Relaxed surfaces of Rh8CaSc3Ga4 (Pm-3m)

Miller indices refer to the conventional cell with roughly a = 6.2 Å. A slab's termination, or an adsorbate's site, needn't be the most stable one. Unless it was free, the lattice is the bulk crystal's, which may come from another functional.

A (110) slab (3 Ca, 12 Ga, 24 Rh and 9 Sc atoms), relaxed in r2SCAN with the first 16 atoms held:
48
Lattice="6.2248 0 0 0 8.8032 0 0 0 26.0669" pbc="T T F"
Rh 1.587 4.402 11.912
Rh 4.638 4.402 11.912
Rh 1.587 0 11.998
Rh 4.638 0 11.998
Ga 0 2.201 11.955
Sc 3.112 2.201 11.955
Ga 0 6.602 11.955
Sc 3.112 6.602 11.955
Sc 0 0 14.155
Ga 3.112 0 14.155
Rh 1.587 2.158 14.155
Rh 4.638 2.158 14.155
Ca 0 4.402 14.155
Ga 3.112 4.402 14.155
Rh 1.587 6.645 14.155
Rh 4.638 6.645 14.155
Sc 3.112 2.196 7.477
Sc 3.112 6.607 7.477
Ga 0 2.194 7.557
Ga 0 6.609 7.557
Rh 1.537 0 7.659
Rh 4.688 0 7.659
Rh 1.469 4.402 7.696
Rh 4.756 4.402 7.696
Ga 3.112 0 9.718
Rh 1.617 2.239 9.733
Rh 4.608 2.239 9.733
Ga 3.112 4.402 9.709
Rh 1.617 6.565 9.733
Rh 4.608 6.565 9.733
Ca 0 0 9.804
Sc 0 4.402 9.791
Sc 3.112 2.184 16.292
Sc 3.112 6.62 16.292
Rh 1.496 0 16.395
Rh 4.729 0 16.395
Ga 0 2.183 16.396
Rh 1.563 4.402 16.384
Rh 4.662 4.402 16.384
Ga 0 6.62 16.396
Rh 1.661 2.246 18.37
Rh 4.564 2.246 18.37
Rh 1.661 6.558 18.37
Rh 4.564 6.558 18.37
Ga 3.112 0 18.46
Sc 0 4.402 18.579
Ga 3.112 4.402 18.566
Ca 0 0 19.165

A (210) slab (4 Ca, 16 Ga, 32 Rh and 12 Sc atoms), relaxed in r2SCAN with the first 24 atoms held:
64
Lattice="6.2248 0 0 0 13.919 0 0 0 26.1009" pbc="T T F"
Rh 1.587 11.845 11.604
Rh 4.638 11.845 11.604
Rh 1.587 4.912 11.659
Rh 4.638 4.912 11.659
Ga 0 0 12.341
Sc 3.112 0 12.341
Sc 0 6.96 12.341
Ga 3.112 6.96 12.341
Rh 1.587 9.007 13.023
Rh 4.638 9.007 13.023
Rh 1.587 2.074 13.078
Rh 4.638 2.074 13.078
Ga 0 4.176 13.733
Sc 3.112 4.176 13.733
Ca 0 11.135 13.733
Ga 3.112 11.135 13.733
Rh 1.587 6.277 14.388
Rh 4.638 6.277 14.388
Rh 1.587 13.264 14.442
Rh 4.638 13.264 14.442
Sc 0 1.392 15.125
Ga 3.112 1.392 15.125
Ga 0 8.351 15.125
Sc 3.112 8.351 15.125
Rh 1.564 13.317 7.734
Rh 4.661 13.317 7.734
Ca 0 8.3 7.828
Sc 3.112 1.426 8.117
Ga 0 1.374 8.185
Ga 3.112 8.49 8.399
Rh 1.505 3.4 8.967
Rh 4.72 3.4 8.967
Rh 1.63 10.391 8.956
Rh 4.594 10.391 8.956
Sc 3.112 5.472 9.444
Ga 3.112 12.47 9.542
Ga 0 5.484 9.589
Sc 0 12.476 9.553
Rh 1.546 7.575 10.199
Rh 4.679 7.575 10.199
Rh 1.609 0.64 10.263
Rh 4.616 0.64 10.263
Ga 3.112 2.778 10.926
Ga 0 9.699 10.863
Ca 0 2.742 11.017
Sc 3.112 9.721 10.988
Rh 1.573 10.456 15.832
Rh 4.652 10.456 15.832
Rh 1.578 3.511 15.87
Rh 4.646 3.511 15.87
Ga 3.112 5.664 16.446
Ga 0 12.553 16.489
Sc 3.112 12.555 16.507
Ca 0 5.638 17.085
Rh 1.688 7.845 17.092
Rh 4.537 7.845 17.092
Rh 1.51 0.728 17.161
Rh 4.715 0.728 17.161
Ga 0 2.585 17.748
Sc 3.112 2.663 17.796
Sc 0 9.772 17.939
Ga 3.112 9.823 17.948
Rh 1.528 11.804 18.34
Rh 4.696 11.804 18.34

A (100) slab (2 Ca, 8 Ga, 16 Rh and 6 Sc atoms), relaxed in r2SCAN with the first 16 atoms held:
32
Lattice="6.2248 0 0 0 6.2248 0 0 0 25.883" pbc="T T F"
Rh 1.587 1.587 10.562
Rh 4.638 1.587 10.562
Rh 1.587 4.638 10.562
Rh 4.638 4.638 10.562
Ca 0 0 12.148
Ga 3.112 0 12.148
Ga 0 3.112 12.148
Sc 3.112 3.112 12.148
Rh 1.587 1.587 13.735
Rh 4.638 1.587 13.735
Rh 1.587 4.638 13.735
Rh 4.638 4.638 13.735
Ga 0 0 15.261
Sc 3.112 0 15.261
Sc 0 3.112 15.261
Ga 3.112 3.112 15.261
Rh 1.551 1.551 7.67
Rh 4.674 1.551 7.67
Rh 1.551 4.674 7.67
Rh 4.674 4.674 7.67
Ga 0 0 8.981
Sc 3.112 0 8.984
Sc 0 3.112 8.984
Ga 3.112 3.112 8.967
Rh 1.559 1.559 16.87
Rh 4.666 1.559 16.87
Rh 1.559 4.666 16.87
Rh 4.666 4.666 16.87
Ga 3.112 0 18.205
Ga 0 3.112 18.205
Sc 3.112 3.112 18.341
Ca 0 0 18.856

A (321) slab (7 Ca, 28 Ga, 56 Rh and 21 Sc atoms), relaxed in r2SCAN with the first 48 atoms held:
112
Lattice="10.7816 0 0 3.5939 13.4471 0 0 0 27.5461" pbc="T T F"
Ga 1.797 2.401 11.702
Rh 4.51 2.411 11.653
Sc 7.188 2.401 11.702
Sc 3.594 9.125 11.702
Ga 8.985 9.125 11.702
Rh 11.698 9.078 11.718
Rh 6.272 9.172 11.685
Rh 9.866 2.392 11.75
Sc 0 0 12.533
Ga 5.391 0 12.533
Ga 1.797 6.724 12.533
Rh 4.44 6.724 12.533
Ca 7.188 6.724 12.533
Rh 9.936 6.724 12.533
Rh 6.272 13.41 12.501
Rh 8.104 0.038 12.566
Rh 2.678 4.369 13.349
Rh 4.51 11.055 13.317
Ga 5.391 4.322 13.365
Rh 8.104 4.275 13.381
Sc 10.782 4.322 13.365
Sc 7.188 11.046 13.365
Rh 9.866 11.036 13.414
Ga 12.579 11.046 13.365
Rh 0.846 1.921 14.197
Ca 3.594 1.921 14.197
Rh 6.342 1.921 14.197
Ga 8.985 1.921 14.197
Rh 2.678 8.607 14.165
Ga 5.391 8.645 14.197
Sc 10.782 8.645 14.197
Rh 8.104 8.682 14.23
Sc 3.594 6.243 15.029
Ga 8.985 6.243 15.029
Rh 11.698 6.253 14.98
Rh 8.104 12.92 15.045
Ga 5.391 12.967 15.029
Sc 10.782 12.967 15.029
Rh 13.46 13.014 15.013
Rh 6.272 6.234 15.078
Rh 9.866 3.805 15.828
Ga 1.797 3.842 15.861
Sc 7.188 3.842 15.861
Rh 4.51 3.88 15.893
Ca 3.594 10.566 15.861
Rh 6.342 10.566 15.861
Ga 8.985 10.566 15.861
Rh 11.627 10.566 15.861
Ga 1.873 0.849 7.731
Sc 7.201 0.909 7.706
Rh 4.498 0.832 7.85
Rh 10.046 0.77 7.866
Sc 3.607 11.883 8.342
Ga 8.979 11.95 8.381
Rh 6.328 12.016 8.536
Rh 11.634 12.03 8.478
Ca 10.772 3.31 8.754
Sc 7.18 9.513 9.148
Ga 5.365 2.869 9.181
Ga 12.555 9.599 9.212
Rh 2.759 2.686 9.327
Rh 7.946 2.82 9.342
Rh 9.883 9.659 9.303
Rh 4.434 9.558 9.367
Ga 5.38 7.183 10.017
Sc 10.752 7.2 10.016
Sc 3.593 0.416 10.147
Rh 0.847 0.496 10.099
Rh 6.282 0.498 10.078
Ga 8.97 0.504 10.1
Rh 8.044 7.222 10.104
Rh 2.708 7.333 10.129
Sc 3.575 4.839 10.726
Rh 6.265 4.786 10.709
Ga 8.947 4.804 10.836
Rh 13.527 11.549 10.845
Rh 8.01 11.44 10.883
Ga 5.36 11.522 10.853
Ca 10.778 11.529 10.927
Rh 11.653 4.819 10.965
Sc 10.769 1.431 16.621
Rh 9.909 8.192 16.597
Rh 2.698 1.488 16.709
Ga 5.42 1.461 16.713
Ga 12.615 8.136 16.714
Rh 8.054 1.397 16.75
Rh 4.515 8.103 16.839
Sc 7.203 8.112 16.823
Rh 8.033 5.616 17.397
Rh 2.829 5.77 17.363
Sc 7.196 12.524 17.413
Rh 4.509 12.525 17.489
Rh 9.929 12.543 17.48
Ga 12.598 12.498 17.473
Ga 5.412 5.773 17.572
Ca 10.82 5.913 18.058
Rh 0.876 3.179 18.21
Rh 6.315 3.405 18.171
Ga 8.994 3.317 18.272
Sc 10.79 10.032 18.335
Rh 2.762 10.124 18.32
Rh 8.071 10.229 18.251
Sc 3.601 3.411 18.382
Ga 5.413 10.072 18.355
Rh 4.411 0.914 19.002
Rh 9.988 0.93 19
Ga 1.806 0.973 19.191
Rh 11.524 12.023 19.67
Rh 6.285 12.066 19.699
Ca 7.174 1.265 19.799
Sc 3.576 12.007 19.85
Ga 8.917 12.064 19.821
